Relaxed structures: Pbcn FeAl3Si2(100) on Im-3m W(110)

2 cells of FeAl3Si2(100) on 16 of W(110), with [01-1] along [1-1-1]; the film is strained by +1.9% and −1.8% in the plane and +0.2% along its normal. The learned potential PET-MAD placed the film on the substrate, for up to three pairs of terminations. DFT then relaxed up to 6 Å on each side of the interface, with the rest of the substrate held and the rest of the film rigid, and the same atoms of each slab alone.

The interface (48 Al, 16 Fe, 32 Si and 96 W atoms), relaxed in r2SCAN+rVV10:
192
Lattice="10.9426 0 0 4.5594 10.3168 0 0 0 38.4" pbc="T T F"
W 0.913 1.292 7.289
W 3.648 1.292 7.289
W 6.384 1.292 7.289
W 9.12 1.292 7.289
W 2.737 3.872 7.289
W 5.472 3.872 7.289
W 8.208 3.872 7.289
W 10.944 3.872 7.289
W 4.56 6.451 7.289
W 7.296 6.451 7.289
W 10.032 6.451 7.289
W 12.767 6.451 7.289
W 6.384 9.03 7.289
W 9.12 9.03 7.289
W 11.855 9.03 7.289
W 14.591 9.03 7.289
W 0.001 0.001 9.44
W 2.737 0.001 9.44
W 5.472 0.001 9.44
W 8.208 0.001 9.44
W 1.825 2.58 9.44
W 4.561 2.58 9.44
W 7.296 2.58 9.44
W 10.032 2.58 9.44
W 3.649 5.16 9.44
W 6.384 5.16 9.44
W 9.12 5.16 9.44
W 11.856 5.16 9.44
W 5.472 7.739 9.44
W 8.208 7.739 9.44
W 10.944 7.739 9.44
W 13.68 7.739 9.44
W 0.912 1.29 11.668
W 3.647 1.29 11.668
W 6.383 1.29 11.668
W 9.119 1.29 11.668
W 2.736 3.869 11.668
W 5.471 3.869 11.668
W 8.207 3.869 11.668
W 10.943 3.869 11.668
W 4.559 6.448 11.668
W 7.295 6.448 11.668
W 10.031 6.448 11.668
W 12.766 6.448 11.668
W 6.383 9.027 11.668
W 9.119 9.027 11.668
W 11.854 9.027 11.668
W 14.59 9.027 11.668
W 1.827 2.571 13.9
W 4.571 2.577 13.909
W 7.3 2.575 13.916
W 10.026 2.576 13.897
W 3.652 5.156 13.909
W 6.384 5.154 13.915
W 9.109 5.16 13.909
W 11.854 5.157 13.902
W 5.467 7.735 13.915
W 8.2 7.74 13.907
W 10.944 7.735 13.908
W 13.681 7.739 13.908
W 7.295 10.315 13.9
W 10.037 10.314 13.909
W 12.764 10.312 13.913
W 15.498 10.314 13.91
W 0.914 1.287 16.122
W 3.669 1.299 16.118
W 9.131 1.272 16.142
W 2.749 3.862 16.122
W 10.938 3.87 16.088
W 4.543 6.448 16.146
W 10.014 6.446 16.128
W 12.754 6.438 16.131
W 7.283 6.455 16.146
W 6.353 9.034 16.136
W 9.124 9.023 16.118
W 11.856 8.999 16.136
W 6.403 1.282 16.177
W 5.486 3.857 16.159
W 8.2 3.859 16.163
W 14.585 9.026 16.155
W 2.759 0.04 18.263
W 1.893 2.632 18.313
W 10.091 2.588 18.262
W 11.765 5.09 18.294
W 6.355 5.172 18.347
W 8.182 7.789 18.327
W 10.067 10.287 18.337
W 4.627 2.557 18.421
W 3.601 5.043 18.369
W 9.051 5.191 18.376
W 10.9 7.733 18.39
W 13.658 7.683 18.363
W 5.41 7.756 18.371
W 12.787 10.289 18.353
W 7.366 2.61 18.498
W 0.04 0.03 18.551
Si 12.462 6.371 20.221
Si 4.077 0.856 20.314
Si 9.432 1.326 20.285
Si 6.77 6.791 20.257
Al 10.105 4.021 20.507
Al 4.209 6.194 20.538
Al 6.678 9.313 20.523
Al 6.916 0.516 20.608
Al 1.592 1.634 20.645
Al 5.808 3.841 20.58
Al 9.657 6.798 20.572
Al 13.892 9.06 20.608
Fe 11.605 8.296 21.043
Fe 3.655 2.942 21.07
Fe 7.892 5.11 21.121
Fe 0.079 0.075 21.421
Al 12.685 4.279 21.674
Al 7.978 2.836 21.921
Al 9.5 9.341 21.887
Al 4.964 8.095 22.114
Si 5.495 1.848 22.3
Si 10.63 2.211 22.303
Si 13.306 7.042 22.327
Si 7.667 7.426 22.357
Si 3.908 4.21 23.034
Si 8.973 4.899 23.141
Al 6.344 5.281 23.09
Si 11.73 9.446 23.101
Al 3.155 1.554 23.183
Al 10.91 6.753 23.171
Al 9.523 0.135 23.286
Si 5.803 10.097 23.307
Fe 5.357 0.366 24.148
Al 11.257 4.142 24.065
Fe 13.11 5.547 24.103
Al 7.38 1.533 24.171
Fe 9.375 2.725 24.16
Al 4.258 6.604 24.172
Fe 6.223 7.872 24.192
Al 8.078 9.308 24.176
Al 5.111 2.774 24.936
Al 8.22 6.603 24.947
Al 11.402 1.514 24.989
Al 12.901 7.914 24.957
Si 2.553 3.28 25.085
Si 7.528 4.01 25.109
Si 10.331 8.425 25.084
Si 4.35 9.136 25.174
Si 4.168 0.692 26.16
Si 9.153 1.441 26.163
Si 11.919 5.85 26.16
Si 5.962 6.599 26.163
Al 6.726 0.154 26.33
Al 3.534 5.313 26.33
Al 9.793 4.076 26.357
Al 6.601 9.234 26.357
Fe 10.967 0.151 27.129
Fe 3.773 2.921 27.14
Fe 7.775 5.31 27.129
Fe 11.524 8.079 27.14
Al 1.905 1.544 27.198
Al 5.786 4.103 27.199
Al 9.656 6.702 27.198
Al 13.537 9.262 27.199
Al 7.983 2.832 28.021
Al 12.619 4.156 28.006
Al 4.792 7.99 28.021
Al 9.427 9.314 28.006
Si 5.565 1.639 28.136
Si 10.579 2.356 28.119
Si 13.316 6.797 28.136
Si 7.387 7.515 28.119
Si 3.987 4.269 29.114
Si 9.036 4.921 29.096
Si 11.738 9.428 29.114
Si 5.844 10.079 29.096
Al 9.611 0.305 29.4
Al 6.42 5.464 29.4
Al 3.306 1.584 29.469
Al 11.057 6.742 29.469
Fe 5.394 0.376 30.036
Fe 9.421 2.741 30.031
Fe 13.145 5.534 30.036
Fe 6.229 7.9 30.031
Al 7.438 1.518 30.399
Al 11.255 4.18 30.436
Al 4.246 6.676 30.399
Al 8.063 9.338 30.436
Al 11.381 1.527 30.943
Al 8.19 6.686 30.943
Al 5.171 2.718 30.976
Al 12.922 7.876 30.976
Si 2.812 3.57 31.137
Si 7.885 4.108 31.104
Si 10.562 8.728 31.137
Si 4.693 9.266 31.104

The strained slab of Pbcn FeAl3Si2(100) alone (48 Al, 16 Fe and 32 Si atoms), relaxed in r2SCAN+rVV10:
96
Lattice="10.9426 0 0 4.5594 10.3168 0 0 0 24" pbc="T T F"
Si 4.499 1.003 6.462
Si 9.461 1.415 6.48
Al 9.614 3.951 6.543
Si 12.249 6.161 6.463
Si 6.27 6.572 6.481
Al 6.418 9.108 6.541
Al 6.836 0.144 6.651
Al 3.644 5.301 6.651
Al 1.921 1.475 7.198
Al 5.867 3.953 7.177
Al 9.672 6.635 7.198
Al 13.618 9.112 7.177
Fe 0.053 0.048 7.601
Fe 3.77 2.901 7.597
Fe 7.805 5.206 7.601
Fe 11.521 8.059 7.597
Al 12.594 4.096 8.056
Al 9.402 9.255 8.055
Al 7.998 2.773 8.276
Al 4.806 7.931 8.276
Si 5.588 1.649 8.541
Si 10.627 2.253 8.488
Si 13.339 6.807 8.541
Si 7.435 7.411 8.487
Si 3.897 4.174 9.477
Si 8.945 4.837 9.522
Si 11.648 9.333 9.477
Si 5.753 9.996 9.522
Al 9.542 0.178 9.59
Al 3.262 1.514 9.63
Al 6.351 5.337 9.59
Al 11.013 6.672 9.63
Al 11.246 4.036 10.414
Al 8.055 9.195 10.413
Fe 5.334 0.301 10.512
Al 7.372 1.447 10.487
Fe 9.373 2.642 10.519
Fe 13.085 5.459 10.512
Al 4.181 6.605 10.487
Fe 6.181 7.801 10.519
Al 11.406 1.412 11.294
Al 5.13 2.705 11.325
Al 8.214 6.571 11.294
Al 12.881 7.863 11.324
Si 2.567 3.238 11.464
Si 7.555 3.937 11.474
Si 10.318 8.396 11.464
Si 4.363 9.095 11.474
Si 4.167 0.635 12.515
Si 9.153 1.384 12.518
Si 11.918 5.793 12.515
Si 5.961 6.543 12.518
Al 6.725 0.098 12.685
Al 9.792 4.019 12.713
Al 3.534 5.256 12.685
Al 6.601 9.177 12.713
Fe 10.966 0.094 13.484
Fe 3.773 2.864 13.495
Fe 7.774 5.253 13.484
Fe 11.524 8.023 13.495
Al 1.904 1.487 13.553
Al 5.786 4.046 13.554
Al 9.655 6.645 13.553
Al 13.537 9.205 13.554
Al 7.982 2.775 14.377
Al 12.618 4.099 14.361
Al 4.791 7.933 14.377
Al 9.426 9.258 14.361
Si 5.564 1.582 14.491
Si 10.578 2.3 14.474
Si 13.315 6.74 14.491
Si 7.387 7.458 14.474
Si 3.986 4.213 15.469
Si 9.035 4.864 15.452
Si 11.737 9.371 15.469
Si 5.843 10.023 15.452
Al 9.61 0.249 15.755
Al 3.306 1.527 15.824
Al 6.419 5.407 15.755
Al 11.057 6.686 15.824
Fe 5.394 0.319 16.391
Fe 9.42 2.685 16.386
Fe 13.145 5.477 16.391
Fe 6.229 7.843 16.386
Al 7.437 1.461 16.754
Al 11.254 4.123 16.792
Al 4.245 6.619 16.754
Al 8.062 9.281 16.792
Al 11.381 1.47 17.299
Al 5.171 2.661 17.332
Al 8.189 6.629 17.299
Al 12.922 7.819 17.332
Si 2.811 3.513 17.493
Si 7.884 4.051 17.459
Si 10.562 8.671 17.493
Si 4.692 9.209 17.459
